Relaxed structures from a DFT study of these cases:
- the reaction Hf(OiPr)4 → Hf(OiPr)3* + OiPr* (Hf(OiPr)4 = tetraisopropoxohafnium) on bare Cu(111)
- the reaction Hf(OiPr)4 → C12H27HfO4* + H* (by C-H scission; Hf(OiPr)4 = tetraisopropoxohafnium) on bare Cu(111)
- tetraisopropoxohafnium adsorbed on bare Cu(111)

They can include metastable forms and reference structures, such as a clean host or a free molecule. Learned potentials proposed many of the starting structures, and made any amorphous part.

A slab (C12Cu108H28HfO4), relaxed in r2SCAN+rVV10 with the first 54 atoms held:
153
Lattice="13.0813 0 0 -6.5407 11.3288 0 0 0 30" pbc="T T F"
Cu 2.907 0 6
Cu 7.267 0 6
Cu 11.628 0 6
Cu 0.727 1.259 6
Cu 5.087 1.259 6
Cu 9.448 1.259 6
Cu -1.454 2.518 6
Cu 2.907 2.518 6
Cu 7.267 2.518 6
Cu 0.727 3.776 6
Cu 5.087 3.776 6
Cu 9.448 3.776 6
Cu -1.454 5.035 6
Cu 2.907 5.035 6
Cu 7.267 5.035 6
Cu -3.634 6.294 6
Cu 0.727 6.294 6
Cu 5.087 6.294 6
Cu -1.454 7.552 6
Cu 2.907 7.552 6
Cu 7.267 7.552 6
Cu -3.634 8.811 6
Cu 0.727 8.811 6
Cu 5.087 8.811 6
Cu -5.814 10.07 6
Cu -1.454 10.07 6
Cu 2.907 10.07 6
Cu 1.454 0 8.056
Cu 5.814 0 8.056
Cu 10.174 0 8.056
Cu -0.727 1.259 8.056
Cu 3.634 1.259 8.056
Cu 7.994 1.259 8.056
Cu 1.454 2.518 8.056
Cu 5.814 2.518 8.056
Cu 10.174 2.518 8.056
Cu -0.727 3.776 8.056
Cu 3.634 3.776 8.056
Cu 7.994 3.776 8.056
Cu -2.907 5.035 8.056
Cu 1.454 5.035 8.056
Cu 5.814 5.035 8.056
Cu -0.727 6.294 8.056
Cu 3.634 6.294 8.056
Cu 7.994 6.294 8.056
Cu -2.907 7.552 8.056
Cu 1.454 7.552 8.056
Cu 5.814 7.552 8.056
Cu -5.087 8.811 8.056
Cu -0.727 8.811 8.056
Cu 3.634 8.811 8.056
Cu -2.907 10.07 8.056
Cu 1.454 10.07 8.056
Cu 5.814 10.07 8.056
Cu 2.181 1.255 10.097
Cu 6.539 1.256 10.099
Cu 10.899 1.257 10.099
Cu 0 2.517 10.097
Cu 4.357 2.512 10.096
Cu 8.718 2.519 10.096
Cu -2.182 3.778 10.095
Cu 2.179 3.771 10.098
Cu 6.539 3.774 10.097
Cu 0 5.033 10.1
Cu 4.359 5.033 10.101
Cu 8.721 5.034 10.094
Cu -2.18 6.293 10.099
Cu 2.179 6.291 10.1
Cu 6.538 6.292 10.102
Cu 4.36 7.549 10.106
Cu 0.001 7.55 10.099
Cu 8.72 7.551 10.097
Cu -2.181 8.809 10.1
Cu 2.177 8.808 10.095
Cu 6.538 8.811 10.103
Cu -4.362 10.068 10.101
Cu 0.001 10.068 10.098
Cu 4.359 10.07 10.105
Cu -2.181 11.326 10.101
Cu 2.178 11.327 10.098
Cu 6.537 11.327 10.105
Cu 11.622 0.004 12.139
Cu 0.731 1.262 12.127
Cu 5.086 1.253 12.14
Cu 9.433 1.262 12.124
Cu -1.454 2.529 12.121
Cu 2.907 2.512 12.14
Cu 7.263 2.513 12.139
Cu 0.726 3.775 12.14
Cu 5.084 3.76 12.124
Cu 9.447 3.774 12.138
Cu -1.454 5.036 12.14
Cu 2.897 5.028 12.133
Cu 7.275 5.025 12.125
Cu 0.724 6.291 12.141
Cu 5.084 6.284 12.135
Cu 9.447 6.287 12.131
Cu -1.451 7.549 12.134
Cu 2.898 7.552 12.135
Cu 7.27 7.554 12.131
Cu -3.633 8.806 12.134
Cu 0.722 8.808 12.141
Cu 5.085 8.81 12.145
Cu -1.452 10.068 12.134
Cu 2.896 10.063 12.13
Cu 7.266 10.066 12.142
Cu -3.636 11.326 12.138
Cu 0.722 11.325 12.139
H 11.417 0.33 14.08
H 5.217 6.097 14.085
H -3.686 8.006 14.606
H -4.051 10.556 14.705
H 9.546 1.521 15.1
H 6.456 4.245 15.139
H 7.414 5.738 15.146
C 11.385 0.398 15.204
H -1.116 2.479 15.155
C 5.284 6.062 15.21
H 0.24 1.342 15.269
H 3.862 4.442 15.271
H 2.785 11.099 15.275
H 3.14 6.055 15.414
H -2.103 8.207 15.381
H -2.475 10.76 15.492
C 9.935 0.622 15.587
C -0.782 1.539 15.605
C 6.521 5.255 15.554
C -3.171 8.071 15.573
C 3.994 5.438 15.704
O 5.406 7.375 15.651
O 5.311 10.517 15.702
C -3.536 10.566 15.674
H -3.318 7.124 16.097
H 2.595 0.055 16.269
C -3.743 9.23 16.37
Hf 6.05 8.958 16.547
H 6.629 5.183 16.64
O -5.116 9.016 16.583
H 9.844 0.743 16.67
H -0.779 1.651 16.693
H 4.01 5.349 16.793
H -3.254 9.262 17.354
H 2.965 9.93 18.342
H 3.227 7.403 18.431
O 5.441 8.906 18.367
C 3.523 10.012 19.279
H 4.065 10.959 19.275
H 4.5 6.69 19.436
C 3.779 7.506 19.37
C 4.492 8.847 19.405
H 2.811 10.021 20.107
H 3.074 7.415 20.199
H 5.037 8.938 20.355

A slab (C12Cu108H28HfO4), relaxed in r2SCAN+rVV10 with the first 54 atoms held:
153
Lattice="13.0813 0 0 -6.5407 11.3288 0 0 0 30" pbc="T T F"
Cu 2.907 0 6
Cu 7.267 0 6
Cu 11.628 0 6
Cu 0.727 1.259 6
Cu 5.087 1.259 6
Cu 9.448 1.259 6
Cu -1.454 2.518 6
Cu 2.907 2.518 6
Cu 7.267 2.518 6
Cu 0.727 3.776 6
Cu 5.087 3.776 6
Cu 9.448 3.776 6
Cu -1.454 5.035 6
Cu 2.907 5.035 6
Cu 7.267 5.035 6
Cu -3.634 6.294 6
Cu 0.727 6.294 6
Cu 5.087 6.294 6
Cu -1.454 7.552 6
Cu 2.907 7.552 6
Cu 7.267 7.552 6
Cu -3.634 8.811 6
Cu 0.727 8.811 6
Cu 5.087 8.811 6
Cu -5.814 10.07 6
Cu -1.454 10.07 6
Cu 2.907 10.07 6
Cu 1.454 0 8.056
Cu 5.814 0 8.056
Cu 10.174 0 8.056
Cu -0.727 1.259 8.056
Cu 3.634 1.259 8.056
Cu 7.994 1.259 8.056
Cu 1.454 2.518 8.056
Cu 5.814 2.518 8.056
Cu 10.174 2.518 8.056
Cu -0.727 3.776 8.056
Cu 3.634 3.776 8.056
Cu 7.994 3.776 8.056
Cu -2.907 5.035 8.056
Cu 1.454 5.035 8.056
Cu 5.814 5.035 8.056
Cu -0.727 6.294 8.056
Cu 3.634 6.294 8.056
Cu 7.994 6.294 8.056
Cu -2.907 7.552 8.056
Cu 1.454 7.552 8.056
Cu 5.814 7.552 8.056
Cu -5.087 8.811 8.056
Cu -0.727 8.811 8.056
Cu 3.634 8.811 8.056
Cu -2.907 10.07 8.056
Cu 1.454 10.07 8.056
Cu 5.814 10.07 8.056
Cu -0.001 0.002 10.098
Cu 8.715 -0.001 10.095
Cu 2.182 1.257 10.098
Cu 6.545 1.268 10.124
Cu 10.903 1.259 10.095
Cu 0.007 2.521 10.097
Cu 4.362 2.513 10.096
Cu 8.717 2.523 10.122
Cu 2.182 3.775 10.101
Cu 6.548 3.777 10.119
Cu 10.888 3.773 10.12
Cu 0.01 5.03 10.071
Cu 4.364 5.039 10.094
Cu 8.721 5.025 10.125
Cu -2.183 6.289 10.071
Cu 2.18 6.296 10.102
Cu 6.549 6.283 10.123
Cu 0.003 7.549 10.082
Cu 8.721 7.549 10.104
Cu 4.36 7.561 10.091
Cu -2.183 8.805 10.1
Cu 2.176 8.812 10.101
Cu 6.538 8.816 10.093
Cu -4.364 10.068 10.099
Cu -0.007 10.064 10.09
Cu 4.358 10.071 10.101
Cu -2.184 11.321 10.093
Cu 5.057 1.236 12.136
Cu 9.471 1.214 12.115
Cu 0.733 1.254 12.137
Cu -1.424 2.495 12.133
Cu 2.896 2.511 12.141
Cu 0.73 3.783 12.146
Cu 5.037 3.775 12.113
Cu -1.421 5.046 12.111
Cu 2.899 5.038 12.135
Cu -3.593 6.328 12.127
Cu 0.719 6.288 12.137
Cu 5.063 6.312 12.13
Cu -1.438 7.544 12.123
Cu 2.908 7.559 12.13
Cu 7.265 7.584 12.136
Cu -3.638 8.826 12.141
Cu 0.713 8.802 12.137
Cu 5.086 8.818 12.14
Cu -5.819 10.077 12.14
Cu -1.457 10.061 12.135
Cu 2.904 10.06 12.14
Cu -3.639 11.327 12.138
Cu 0.721 11.292 12.133
Cu 5.096 11.322 12.144
Cu 7.215 2.437 12.18
Cu 9.548 3.772 12.203
Cu 7.228 5.12 12.186
O 7.985 3.77 13.451
H 2.563 7.531 14.3
H -3.45 8.735 14.343
Hf -0.864 6.17 14.595
H 1.053 3.185 14.772
H -1.308 2.455 14.939
C 7.95 3.736 14.891
H 7.429 1.651 14.973
H 9.176 1.961 14.977
H 5.802 3.62 14.997
H 6.439 5.275 14.985
O 0.886 6.723 15.106
H 8.756 4.395 15.239
O -2.224 7.365 15.206
O -1.227 4.442 15.335
C 2.147 7.311 15.31
H -1.531 9.91 15.322
C 8.212 2.316 15.353
C 6.61 4.263 15.364
H 3.147 5.41 15.397
C -3.107 8.447 15.363
H 1.332 9.293 15.481
C 0.616 2.951 15.748
C -0.892 3.123 15.713
H 8.272 7.169 15.654
H 0.882 1.92 15.996
C 3.076 6.326 15.989
C 1.995 8.629 16.042
C -2.377 9.635 15.957
H -3.045 10.497 16.028
H 4.078 6.753 16.084
H 2.964 9.121 16.149
C -4.323 8.009 16.155
H -5.042 8.827 16.233
H 8.219 2.256 16.443
H 1.055 3.62 16.493
H 6.565 4.288 16.455
H 10.471 2.991 17.008
H 2.705 6.073 16.985
H 1.57 8.467 17.036
H -2.004 9.393 16.956
C -1.536 2.809 17.051
H -4.031 7.697 17.161
H 11.712 1.765 17.324
H -1.109 3.447 17.828

A slab (C12Cu108H28HfO4), relaxed in r2SCAN+rVV10 with the first 54 atoms held:
153
Lattice="13.0813 0 0 -6.5407 11.3288 0 0 0 30" pbc="T T F"
Cu 2.907 0 6
Cu 7.267 0 6
Cu 11.628 0 6
Cu 0.727 1.259 6
Cu 5.087 1.259 6
Cu 9.448 1.259 6
Cu -1.454 2.518 6
Cu 2.907 2.518 6
Cu 7.267 2.518 6
Cu 0.727 3.776 6
Cu 5.087 3.776 6
Cu 9.448 3.776 6
Cu -1.454 5.035 6
Cu 2.907 5.035 6
Cu 7.267 5.035 6
Cu -3.634 6.294 6
Cu 0.727 6.294 6
Cu 5.087 6.294 6
Cu -1.454 7.552 6
Cu 2.907 7.552 6
Cu 7.267 7.552 6
Cu -3.634 8.811 6
Cu 0.727 8.811 6
Cu 5.087 8.811 6
Cu -5.814 10.07 6
Cu -1.454 10.07 6
Cu 2.907 10.07 6
Cu 1.454 0 8.056
Cu 5.814 0 8.056
Cu 10.174 0 8.056
Cu -0.727 1.259 8.056
Cu 3.634 1.259 8.056
Cu 7.994 1.259 8.056
Cu 1.454 2.518 8.056
Cu 5.814 2.518 8.056
Cu 10.174 2.518 8.056
Cu -0.727 3.776 8.056
Cu 3.634 3.776 8.056
Cu 7.994 3.776 8.056
Cu -2.907 5.035 8.056
Cu 1.454 5.035 8.056
Cu 5.814 5.035 8.056
Cu -0.727 6.294 8.056
Cu 3.634 6.294 8.056
Cu 7.994 6.294 8.056
Cu -2.907 7.552 8.056
Cu 1.454 7.552 8.056
Cu 5.814 7.552 8.056
Cu -5.087 8.811 8.056
Cu -0.727 8.811 8.056
Cu 3.634 8.811 8.056
Cu -2.907 10.07 8.056
Cu 1.454 10.07 8.056
Cu 5.814 10.07 8.056
Cu 4.359 0.004 10.087
Cu 2.163 1.262 10.108
Cu 6.539 1.257 10.102
Cu 10.897 1.256 10.09
Cu -0.001 2.527 10.099
Cu 4.361 2.519 10.094
Cu 8.72 2.516 10.102
Cu 2.173 3.779 10.109
Cu 6.541 3.775 10.103
Cu 10.905 3.761 10.106
Cu -0.001 5.028 10.069
Cu 4.359 5.032 10.102
Cu 8.723 5.033 10.096
Cu -2.177 6.307 10.116
Cu 2.182 6.293 10.091
Cu 6.54 6.291 10.099
Cu 4.361 7.548 10.099
Cu 8.719 7.547 10.099
Cu -0.018 7.552 10.114
Cu -2.173 8.796 10.132
Cu 2.183 8.804 10.092
Cu 6.539 8.808 10.098
Cu -4.361 10.073 10.091
Cu 0.003 10.068 10.096
Cu 4.368 10.08 10.119
Cu 2.181 11.324 10.097
Cu 6.538 11.324 10.084
Cu 2.902 0.004 12.124
Cu 7.267 0.001 12.139
Cu 5.084 1.27 12.14
Cu 9.422 1.255 12.13
Cu 2.907 2.518 12.13
Cu 7.262 2.52 12.143
Cu 5.083 3.776 12.143
Cu 9.452 3.775 12.14
Cu -1.441 5.017 12.116
Cu 2.917 5.037 12.148
Cu 7.265 5.028 12.141
Cu 0.734 6.277 12.104
Cu 5.091 6.291 12.138
Cu 9.439 6.281 12.137
Cu 2.905 7.546 12.137
Cu 7.263 7.541 12.141
Cu -3.655 8.812 12.116
Cu 0.748 8.813 12.117
Cu 5.086 8.805 12.138
Cu 7.271 10.049 12.126
Cu -1.453 10.1 12.105
Cu 2.908 10.068 12.139
Cu 0.728 1.253 12.155
Cu 11.62 2.512 12.173
Cu 0.732 3.808 12.164
Cu 5.082 11.319 12.179
Cu -1.455 7.543 12.271
H -0.718 1.245 13.085
H -1.355 9.729 14.198
O -1.369 7.701 14.45
Hf -0.502 5.92 14.659
H -3.671 8.937 14.69
H 8.954 3.988 14.777
H 3.488 6.873 14.819
H 1.351 1.019 14.865
O 0.44 3.875 14.944
C -1.538 8.997 15.015
H 11.266 2.594 15.121
H 2.744 8.402 15.301
H 2.392 2.368 15.381
C 0.284 2.744 15.418
H -3.624 6.334 15.435
C -2.964 9.182 15.491
C 1.458 1.847 15.581
O -1.957 5.169 15.695
O 0.985 6.481 15.702
C 3.163 7.467 15.679
H 0.501 9.16 15.69
C -1.057 2.243 15.823
C 8.889 4.308 15.822
H -3.129 10.224 15.779
H 12.01 1.158 15.905
H 7.848 4.569 16.027
H 2.992 4.761 16.084
C 9.797 5.5 16.068
C -0.507 9.259 16.094
H 4.04 7.699 16.287
H -3.176 8.541 16.349
H 9.171 3.467 16.462
C 2.136 6.69 16.484
H -0.63 10.272 16.483
H 1.454 1.398 16.578
H -1.305 2.686 16.793
H -0.621 8.549 16.918
C 2.684 5.351 16.951
H 1.836 7.285 17.359
H 1.923 4.794 17.502
C -3.296 5.934 17.524
H 3.55 5.494 17.601
H -2.599 6.758 17.686
H 8.788 6.256 17.827
H 10.091 5.101 18.163

A slab (C12Cu108H28HfO4), relaxed in r2SCAN+rVV10 with the first 54 atoms held:
153
Lattice="13.0813 0 0 -6.5407 11.3288 0 0 0 30" pbc="T T F"
Cu 2.907 0 6
Cu 7.267 0 6
Cu 11.628 0 6
Cu 0.727 1.259 6
Cu 5.087 1.259 6
Cu 9.448 1.259 6
Cu -1.454 2.518 6
Cu 2.907 2.518 6
Cu 7.267 2.518 6
Cu 0.727 3.776 6
Cu 5.087 3.776 6
Cu 9.448 3.776 6
Cu -1.454 5.035 6
Cu 2.907 5.035 6
Cu 7.267 5.035 6
Cu -3.634 6.294 6
Cu 0.727 6.294 6
Cu 5.087 6.294 6
Cu -1.454 7.553 6
Cu 2.907 7.553 6
Cu 7.267 7.553 6
Cu -3.634 8.811 6
Cu 0.727 8.811 6
Cu 5.087 8.811 6
Cu -5.814 10.07 6
Cu -1.453 10.07 6
Cu 2.907 10.07 6
Cu 1.454 0 8.056
Cu 5.814 0 8.056
Cu 10.174 0 8.056
Cu -0.727 1.259 8.056
Cu 3.634 1.259 8.056
Cu 7.994 1.259 8.056
Cu 1.454 2.518 8.056
Cu 5.814 2.518 8.056
Cu 10.174 2.518 8.056
Cu -0.727 3.776 8.056
Cu 3.634 3.776 8.056
Cu 7.994 3.776 8.056
Cu -2.907 5.035 8.056
Cu 1.454 5.035 8.056
Cu 5.814 5.035 8.056
Cu -0.727 6.294 8.056
Cu 3.634 6.294 8.056
Cu 7.994 6.294 8.056
Cu -2.907 7.553 8.056
Cu 1.454 7.553 8.056
Cu 5.814 7.553 8.056
Cu -5.087 8.811 8.056
Cu -0.727 8.811 8.056
Cu 3.634 8.811 8.056
Cu -2.907 10.07 8.056
Cu 1.454 10.07 8.056
Cu 5.814 10.07 8.056
Cu 4.356 0.002 10.1
Cu 8.717 0.001 10.095
Cu 13.077 0.002 10.097
Cu 2.175 1.254 10.096
Cu 6.537 1.254 10.098
Cu 10.896 1.254 10.099
Cu -0.004 2.517 10.094
Cu 4.359 2.515 10.096
Cu 8.72 2.518 10.096
Cu 2.179 3.772 10.096
Cu 6.542 3.77 10.088
Cu 10.901 3.767 10.085
Cu 0.014 5.05 10.116
Cu 4.36 5.033 10.091
Cu 8.733 5.05 10.132
Cu -2.199 6.291 10.093
Cu 2.159 6.292 10.139
Cu 6.544 6.291 10.089
Cu -4.352 7.541 10.131
Cu 0.018 7.536 10.106
Cu 4.36 7.55 10.092
Cu -2.183 8.818 10.078
Cu 2.18 8.811 10.099
Cu 6.541 8.815 10.09
Cu -4.363 10.068 10.098
Cu -0.005 10.067 10.095
Cu 4.359 10.071 10.096
Cu 2.905 0.004 12.144
Cu 7.267 0.005 12.139
Cu 11.627 0 12.141
Cu 0.724 1.25 12.142
Cu 5.087 1.254 12.139
Cu 9.447 1.252 12.139
Cu 2.91 2.502 12.13
Cu 7.265 2.51 12.131
Cu 11.629 2.512 12.133
Cu 0.726 3.745 12.119
Cu 5.089 3.764 12.133
Cu 9.45 3.751 12.134
Cu -1.466 5.021 12.088
Cu 2.92 5.014 12.118
Cu 7.25 5.016 12.11
Cu 5.081 6.287 12.121
Cu -1.455 7.567 12.061
Cu 2.923 7.565 12.122
Cu 7.233 7.561 12.107
Cu -3.627 8.843 12.131
Cu 0.728 8.835 12.123
Cu 5.083 8.821 12.132
Cu -5.817 10.073 12.134
Cu -1.453 10.071 12.138
Cu 2.908 10.08 12.133
Cu -3.62 6.291 12.266
Cu 0.728 6.292 12.296
H 7.468 7.186 14.212
O 0.412 6.336 14.279
O -3.626 6.68 14.271
H 2.762 4.886 14.426
H 2.952 7.369 14.454
Hf -1.63 6.435 14.725
H 9.706 2.947 14.788
H 7.681 4.792 14.803
H -0.096 9.843 14.905
H -0.896 3.037 14.987
C 8.22 6.873 14.969
H 1.391 4.076 15.206
C 2.09 4.91 15.297
C 2.304 7.416 15.341
H 1.758 8.361 15.311
C 1.356 6.234 15.357
H -1.705 10.402 15.371
H -4.369 8.902 15.488
C 7.76 5.565 15.575
H 10.339 1.599 15.742
C 10.207 2.684 15.725
O -1.708 4.78 15.672
C -1.531 3.383 15.821
C -0.725 10.107 15.759
H 6.779 5.683 16.042
O -1.415 7.826 16.012
C 8.353 7.993 15.977
H 2.705 4.764 16.188
H 2.952 7.407 16.221
H 8.475 5.226 16.328
H 0.772 6.265 16.291
H -0.277 10.966 16.263
H 7.383 8.203 16.433
H 9.563 2.975 16.558
C -0.871 8.929 16.708
H -4.022 7.721 16.763
C -0.831 3.102 17.138
H 0.124 8.634 17.071
H 0.124 3.627 17.188
H -0.643 2.032 17.25
H -2.725 9.611 17.572
C -1.746 9.263 17.905
H -1.454 3.437 17.971
H -1.882 8.383 18.535
H -1.284 10.051 18.502
